Relaxed surfaces of NaNb8O14 (Pbam)

Miller indices refer to the conventional cell with roughly a = 9.2 Å, b = 10.3 Å, c = 5.9 Å. A slab's termination, or an adsorbate's site, needn't be the most stable one. Unless it was free, the lattice is the bulk crystal's, which may come from another functional.

A (120) slab (6 Na, 48 Nb and 84 O atoms, net moment 0.6 μB), relaxed in r2SCAN with the first 65 atoms held:
138
Lattice="5.9156 0 0 0 21.1664 0 0 0 29.2593" pbc="T T F"
O 2.958 1.818 11.753
O 2.958 12.675 11.905
O 0 12.336 12.006
O 0 1.912 12.094
Nb 1.384 0.458 12.195
Nb 4.531 0.458 12.195
O 1.478 4.372 12.343
O 4.438 4.372 12.343
Na 0 9.627 12.306
O 2.958 9.627 12.306
O 1.478 14.883 12.269
O 4.438 14.883 12.269
O 2.958 20.21 12.306
Nb 1.384 18.796 12.417
Nb 4.531 18.796 12.417
O 0 17.343 12.518
O 0 6.918 12.606
O 2.958 6.579 12.708
O 2.958 17.436 12.86
Nb 1.384 13.017 13.294
Nb 4.531 13.017 13.294
Nb 2.958 4.804 13.613
Nb 0 15.481 13.595
O 1.491 11.151 14.206
O 4.424 11.151 14.206
O 1.491 0.668 14.262
O 4.424 0.668 14.262
Nb 2.958 9.735 14.261
Nb 0 20.352 14.35
O 1.478 18.91 14.543
O 4.438 18.91 14.543
Na 0 3.086 14.554
O 2.958 3.086 14.554
O 1.478 8.428 14.565
O 4.438 8.428 14.565
O 2.958 13.669 14.554
O 1.491 5.504 14.845
O 4.424 5.504 14.845
Nb 0 6.986 14.757
Nb 2.958 17.603 14.846
O 1.491 16.187 14.901
O 4.424 16.187 14.901
Nb 2.958 1.368 15.494
Nb 0 11.858 15.512
Nb 1.384 14.321 15.813
Nb 4.531 14.321 15.813
O 2.958 9.903 16.247
O 2.958 20.759 16.399
O 0 20.42 16.501
O 0 9.996 16.589
Nb 1.384 8.542 16.69
Nb 4.531 8.542 16.69
O 1.478 1.801 16.764
O 4.438 1.801 16.764
O 2.958 7.128 16.801
O 1.478 12.456 16.838
O 4.438 12.456 16.838
Na 0 17.711 16.801
O 2.958 17.711 16.801
Nb 1.384 5.714 16.912
Nb 4.531 5.714 16.912
O 0 4.261 17.013
O 0 15.003 17.101
O 2.958 14.663 17.202
O 2.958 4.354 17.355
O 0 3.909 7.558
O 1.315 6.29 7.997
O 4.6 6.29 7.997
O 2.958 3.152 8.123
Nb 1.476 4.545 8.617
Nb 4.44 4.545 8.617
Nb 0 7.218 9.188
Nb 2.958 1.816 9.827
O 1.386 13.512 9.817
O 4.529 13.512 9.817
O 2.958 15.896 9.753
O 1.532 0.3 10.045
O 4.383 0.3 10.045
O 1.389 2.937 9.973
O 4.527 2.937 9.973
O 2.958 5.381 10.044
O 1.465 10.757 10.027
O 4.45 10.757 10.027
Nb 0 12.108 10.087
O 1.563 8.1 10.251
O 4.353 8.1 10.251
O 1.422 18.6 10.284
O 4.494 18.6 10.284
Nb 0 20.189 10.283
Na 0 15.38 10.365
Nb 2.958 9.567 10.472
Nb 2.958 17.523 10.668
Nb 2.958 14.161 10.783
Nb 0 3.817 11.085
Nb 1.42 6.199 11.283
Nb 4.495 6.199 11.283
Nb 1.389 21.146 17.806
Nb 4.526 21.146 17.806
Nb 0 2.371 18.084
Nb 2.958 12.992 18.06
Na 0 11.574 18.606
Nb 2.958 17.915 18.7
O 1.454 19.174 18.651
O 4.461 19.174 18.651
Nb 0 7.15 18.799
O 1.474 5.823 19.005
O 4.442 5.823 19.005
O 1.344 8.723 18.957
O 4.572 8.723 18.957
O 1.507 16.473 19.044
O 4.409 16.473 19.044
O 2.958 0.608 19.131
O 2.958 11.199 19.112
Nb 0 15.042 19.278
O 1.419 3.098 19.422
O 4.497 3.098 19.422
O 1.474 13.5 19.412
O 4.442 13.5 19.412
Nb 2.958 4.419 19.464
Nb 2.958 9.457 19.493
Nb 0 19.846 19.975
Nb 1.513 1.283 20.567
Nb 4.402 1.283 20.567
O 2.958 17.962 20.692
Na 0 4.295 21.016
Nb 1.4 16.578 21.034
Nb 4.515 16.578 21.034
O 2.958 4.93 21.145
O 0 17.965 21.244
O 1.319 20.698 21.159
O 4.596 20.698 21.159
Nb 1.426 13.877 21.417
Nb 4.49 13.877 21.417
O 2.958 2.115 21.521
O 2.958 12.654 21.549
O 0 1.967 21.555
O 2.958 15.331 21.793
O 0 13.01 22.349

A (131) slab (8 Na, 64 Nb and 112 O atoms, net moment 2.4 μB), relaxed in r2SCAN with the first 78 atoms held:
184
Lattice="10.9796 0 0 -1.4178 18.1471 0 0 0 27.241" pbc="T T F"
O 2.703 5.343 11.427
O 7.567 14.348 11.474
O 3.574 17.494 11.542
O 0.223 0.943 11.551
O 9.883 8.387 11.565
O 1.163 13.022 11.586
Nb 5.342 7.891 11.742
Nb 0.714 9.285 11.842
Nb 6.851 0.279 11.87
Nb 2.955 3.299 11.864
Nb 7.797 12.375 11.937
Nb 2.937 13.891 11.952
O 3.142 1.263 12.21
O 8.63 1.279 12.236
Na 0 5.83 12.208
O 5.49 5.83 12.208
O 2.349 10.381 12.18
O 7.838 10.396 12.206
Na -0.709 14.903 12.208
O 4.781 14.903 12.208
Nb 4.128 11.381 12.546
Nb 6.625 15.915 12.464
Nb 1.765 17.431 12.479
Nb 10.266 2.374 12.575
Nb 8.025 8.36 12.552
Nb 5.638 3.768 12.674
O 8.399 16.784 12.83
O 1.096 3.272 12.851
O -0.223 10.716 12.865
O 5.987 12.312 12.874
O 1.994 15.459 12.942
O 8.276 6.317 12.989
O 5.921 1.815 13.054
O 3.674 7.825 13.059
Nb 3.646 5.707 13.245
Nb 1.445 11.97 13.274
O 9.386 3.777 13.621
O 0.754 8.326 13.594
O 6.246 8.345 13.617
O 8.677 12.85 13.621
O 0.129 17.356 13.624
O 5.62 17.374 13.647
Nb 4.146 1.847 13.996
Nb 4.929 13.731 13.967
O 1.872 5.738 14.187
O 2.701 17.876 14.182
O 10.496 1.237 14.252
O 4.38 10.242 14.299
O 6.696 4.281 14.39
O 8.955 8.917 14.411
O 0.387 13.388 14.367
O 6.597 14.985 14.376
Nb 2.154 3.785 14.567
Nb 8.506 5.179 14.666
Nb 2.246 14.32 14.695
Nb 9.329 17.34 14.689
Nb 4.61 8.269 14.762
Nb -0.25 9.786 14.777
O 2.303 1.724 15.033
Na 7.792 1.724 15.033
O 4.651 6.29 15.031
O 10.142 6.275 15.005
O 1.594 10.797 15.033
Na 7.083 10.797 15.033
O 9.516 15.305 15.035
O 4.025 15.32 15.061
Nb 3.437 11.809 15.289
Nb 9.557 13.326 15.304
Nb 4.837 4.254 15.377
Nb 0.941 7.275 15.371
Nb 5.661 16.416 15.399
Nb 1.033 17.81 15.499
O 7.57 6.61 15.69
O 2.8 8.206 15.699
O 5.212 12.678 15.655
O 7.471 17.314 15.676
O 5.089 2.211 15.814
O 9.787 11.353 15.767
O 0.116 15.879 7.415
Nb -0.844 14.237 7.901
O 7.13 16.6 8.04
O 2.594 5.86 8.059
O 7.921 7.402 8.109
O 8.373 13.736 8.32
Nb 1.56 4.228 8.595
O 2.171 12.581 8.615
O 8.18 3.591 8.652
O 5.763 9.369 8.722
O 1.174 0.274 8.766
O 4.336 17.287 8.8
Nb 6.197 7.45 9.028
Nb 6.179 17.982 9.059
Nb 9.898 4.329 9.234
O 8.699 9.967 9.242
Nb 8.737 11.856 9.176
O 5.392 14.491 9.231
Nb -0.162 16.51 9.22
O 9.427 0.9 9.335
Nb 3.683 13.478 9.278
O 6.236 5.358 9.44
O 0.129 14.44 9.578
Nb 7.219 15.487 9.627
Nb 0.184 1.629 9.678
O 0.537 5.515 9.674
Na 3.351 9.741 9.75
Na 4.196 0.779 9.77
O 1.966 2.777 9.764
Nb 6.637 3.467 9.84
Nb 8.791 7.916 9.781
Nb 0.37 12.346 9.796
Nb 2.474 6.459 9.875
O 6.586 1.498 10.003
O 4.189 7.365 9.988
O 2.845 14.958 10.018
O 6.944 11.989 10.141
O 9.123 16.381 10.088
O 0.628 10.518 10.181
O 9.092 5.924 10.258
Nb 6.792 9.787 10.348
Nb 4.641 16.17 10.372
O 1.507 7.98 10.569
O 4.764 3.339 10.779
O 10.162 3.28 10.825
O 3.963 12.37 10.781
O 0.963 16.899 10.772
O 9.571 12.443 10.889
Nb 8.056 17.836 11.14
Nb 7.322 6.032 11.179
O 5.046 9.838 11.402
O 7.449 3.854 11.451
O 0.52 3.625 15.846
O 1.268 15.868 15.819
Nb 0.486 1.572 16.086
Nb 9.285 7.858 16.079
O 3.055 4.2 16.388
O 8.655 4.345 16.429
O 5.428 8.862 16.442
O 7.864 13.305 16.412
O 2.413 13.3 16.462
O 4.926 17.8 16.66
Nb 1.787 9.547 16.894
Nb -0.435 15.934 16.886
O 9.639 1.652 16.985
O 5.886 15.236 17.026
O 1.131 6.083 17.089
O 8.205 9.31 17.143
O -0.592 13.733 17.125
O 3.557 0.223 17.268
Nb 5.257 1.013 17.305
O 3.431 10.841 17.305
Nb 5.868 13.402 17.402
Nb 8.529 17.795 17.448
O 7.187 2.209 17.476
O 5.86 4.791 17.457
Nb 7.58 5.977 17.57
Nb 10.097 10.227 17.634
O 6.331 11.301 17.599
O 1.532 2.168 17.82
Nb 1.438 4.16 17.762
Na 3.497 6.569 17.819
O 9.33 6.68 17.897
O 0.904 11.201 17.86
Nb 8.986 3.276 17.98
Nb 6.51 9.234 18.001
O 8.643 15.761 18.025
Nb 0.225 7.665 18.099
Nb 2.475 12.382 18.146
Nb 8.642 13.878 18.118
Nb 1.524 0.128 18.239
O 2.043 8.417 18.433
O 6.587 7.324 18.476
O 4.395 13.133 18.471
O 0.479 16.359 18.622
Nb 6.293 3.382 18.677
O 10.579 3.978 18.65
O 8.998 11.934 18.908
O 2.532 4.723 19.017
O 10.783 0.177 19.139
O 5.274 1.689 19.077
O 10.21 9.094 19.127
Nb 7.212 11.511 19.309
O 1.959 13.088 19.688
O 6.255 9.897 19.814
Na 1.737 15.211 19.961

A (311) slab (8 Na, 64 Nb and 112 O atoms, net moment 1.8 μB), relaxed in r2SCAN with the first 84 atoms held:
184
Lattice="11.8653 0 0 3.0173 17.9506 0 0 0 27.0018" pbc="T T F"
O 11.979 1.708 11.318
O 10.395 6.61 11.327
O 5.996 15.6 11.335
O 4.487 6.574 11.42
O 7.441 6.592 11.374
O 2.904 11.476 11.429
O 11.904 15.535 11.412
O 8.95 15.567 11.374
O 11.966 11.493 11.555
O 9.056 11.551 11.551
Nb 3.028 13.595 11.567
O 6.02 11.453 11.665
Nb 6.006 5.346 11.843
Nb 11.885 5.282 11.89
Nb 2.879 5.29 11.97
Nb 10.435 10.233 12.183
O 7.375 3.948 12.415
O 10.284 3.925 12.362
O 4.571 4.067 12.371
O 1.455 3.87 12.502
Nb 7.427 1.853 12.617
Nb 10.286 1.927 12.586
O 8.919 8.81 12.649
Nb 1.548 1.842 12.695
O 3.014 8.77 12.74
Na 5.967 8.79 12.695
O 11.899 8.79 12.695
Nb 10.386 15.737 12.694
O 10.428 17.734 12.734
O 4.523 17.796 12.656
Na 7.475 17.765 12.695
O 13.408 17.765 12.695
Nb 4.506 15.726 12.772
Nb 13.513 15.652 12.804
O 10.478 13.709 12.887
O 7.362 13.512 13.019
O 4.558 13.631 12.975
O 13.514 13.655 13.028
Nb 1.498 7.347 13.207
Nb 9.055 12.289 13.42
Nb 5.928 12.233 13.546
Nb 11.914 12.297 13.5
O 5.913 6.127 13.725
Nb 8.906 3.984 13.823
O 2.877 6.028 13.839
O 11.833 6.086 13.835
O 2.983 2.012 14.016
O 11.895 2.044 13.978
O 9.029 6.103 13.96
O 4.492 10.987 14.016
O 7.446 11.005 13.969
O 5.937 1.979 14.054
O 13.403 10.969 14.063
O 11.82 15.871 14.072
Nb 8.926 0.039 14.209
O 6.107 15.946 14.193
O 9.016 15.888 14.197
O 3.071 15.847 14.307
Nb 3.056 9.741 14.485
Nb 8.936 9.677 14.532
Nb 11.795 9.684 14.612
Nb 7.486 14.627 14.825
O 7.335 8.319 15.004
O 1.622 8.461 15.013
O 4.426 8.343 15.057
O 10.371 8.265 15.144
Nb 7.337 6.322 15.228
Nb 4.419 2.181 15.336
Na 1.509 4.209 15.337
O 7.441 4.209 15.337
O 10.421 4.24 15.298
Nb 4.478 6.248 15.259
Nb 10.464 6.237 15.338
Na 3.017 13.184 15.337
O 5.97 13.204 15.291
O 8.95 13.184 15.337
Nb 7.546 2.096 15.446
Nb 10.405 2.17 15.415
O 4.461 4.178 15.376
O 11.93 13.164 15.383
O 4.512 0.153 15.53
O 10.457 0.075 15.617
O 7.548 0.099 15.67
O 4.413 17.907 15.661
O 4.621 3.648 7.058
O 1.335 4.238 7.804
Na 3.103 17.683 7.903
Nb 3.149 3.145 8.169
O 1.622 1.688 8.331
O 10.518 1.813 8.285
Nb 6.029 3.311 8.352
O 2.913 15.435 8.488
O 10.792 17.773 8.644
Nb 12.039 3.05 8.731
O 6.226 15.363 8.683
O 7.719 2.41 8.796
O 2.983 11.266 8.846
O 11.982 7.033 8.914
O 3.027 7.066 8.989
Nb 6.099 9.536 8.997
Nb 9.097 0.96 9.272
Nb 3.149 0.755 9.4
Nb 6.087 0.918 9.405
Nb 1.591 5.874 9.441
O 7.712 17.372 9.519
Nb 4.348 15.385 9.844
O 4.49 17.447 9.771
O 13.341 17.467 9.766
O 2.948 4.227 9.936
O 7.857 13.38 9.85
O 11.633 4.326 10.035
O 5.982 4.404 10.049
Nb 4.629 11.391 10.025
O 4.527 13.365 10.05
Nb 13.464 15.361 9.976
O 13.309 13.313 10.07
Nb 7.36 15.247 10.111
O 4.664 9.303 10.243
O 7.596 9.316 10.249
O 13.324 9.346 10.225
Nb 13.494 11.274 10.159
O 10.25 9.068 10.277
Nb 7.384 11.469 10.257
Nb 4.487 2.929 10.532
Na 8.889 4.264 10.529
Na 10.397 13.396 10.602
Nb 12.024 7.82 10.677
Nb 2.99 7.85 10.803
O 8.893 1.732 11.026
Nb 8.949 7.879 11.077
O 5.842 1.535 11.22
O 3.003 1.578 11.197
Nb 3.05 17.47 11.208
Nb 10.335 11.742 15.824
Nb 6.076 16.64 16.089
Nb 9.003 16.826 16.231
Nb 2.832 16.586 16.312
O 8.868 10.442 16.44
O 3.022 10.589 16.394
Nb 5.924 8.318 16.468
O 11.795 10.548 16.509
O 2.972 6.513 16.552
O 5.903 10.474 16.571
O 4.45 15.38 16.565
O 2.995 2.167 16.7
O 5.888 2.344 16.728
O 8.997 2.262 16.712
O 8.999 6.454 16.674
O 12.083 2.304 16.781
O 11.891 6.402 16.837
O 10.441 15.411 16.792
Nb 5.999 4.349 16.933
Nb 11.818 14.145 16.942
O 13.395 15.313 16.856
Nb 1.507 1.043 17.168
Nb 5.962 14.054 17.217
Nb 1.538 7.262 17.509
Nb 8.781 14.108 17.461
Nb 13.505 10.804 17.723
O 10.519 12.902 17.717
Na 10.416 9.065 17.807
O 4.373 12.607 17.849
O 7.421 12.606 17.792
O 3.157 17.592 17.828
O 4.344 8.606 17.929
O 7.421 8.657 17.913
O 13.176 12.861 17.882
O 8.66 17.272 17.945
Nb 7.46 6.627 17.994
Nb 4.654 10.549 17.988
O 5.869 17.627 17.976
O 4.52 4.744 18.129
Nb 7.722 10.672 18.137
O 12.94 8.943 18.185
O 7.25 4.718 18.307
Nb 4.348 6.578 18.456
Nb 7.082 16.127 18.648
Nb 2.842 12.521 19.02
O 5.754 14.863 19.041
O 2.387 6.653 19.052
O 8.682 14.917 19.105
O 9.096 10.497 19.182
O 6.013 10.688 19.236
O 5.868 6.779 19.423
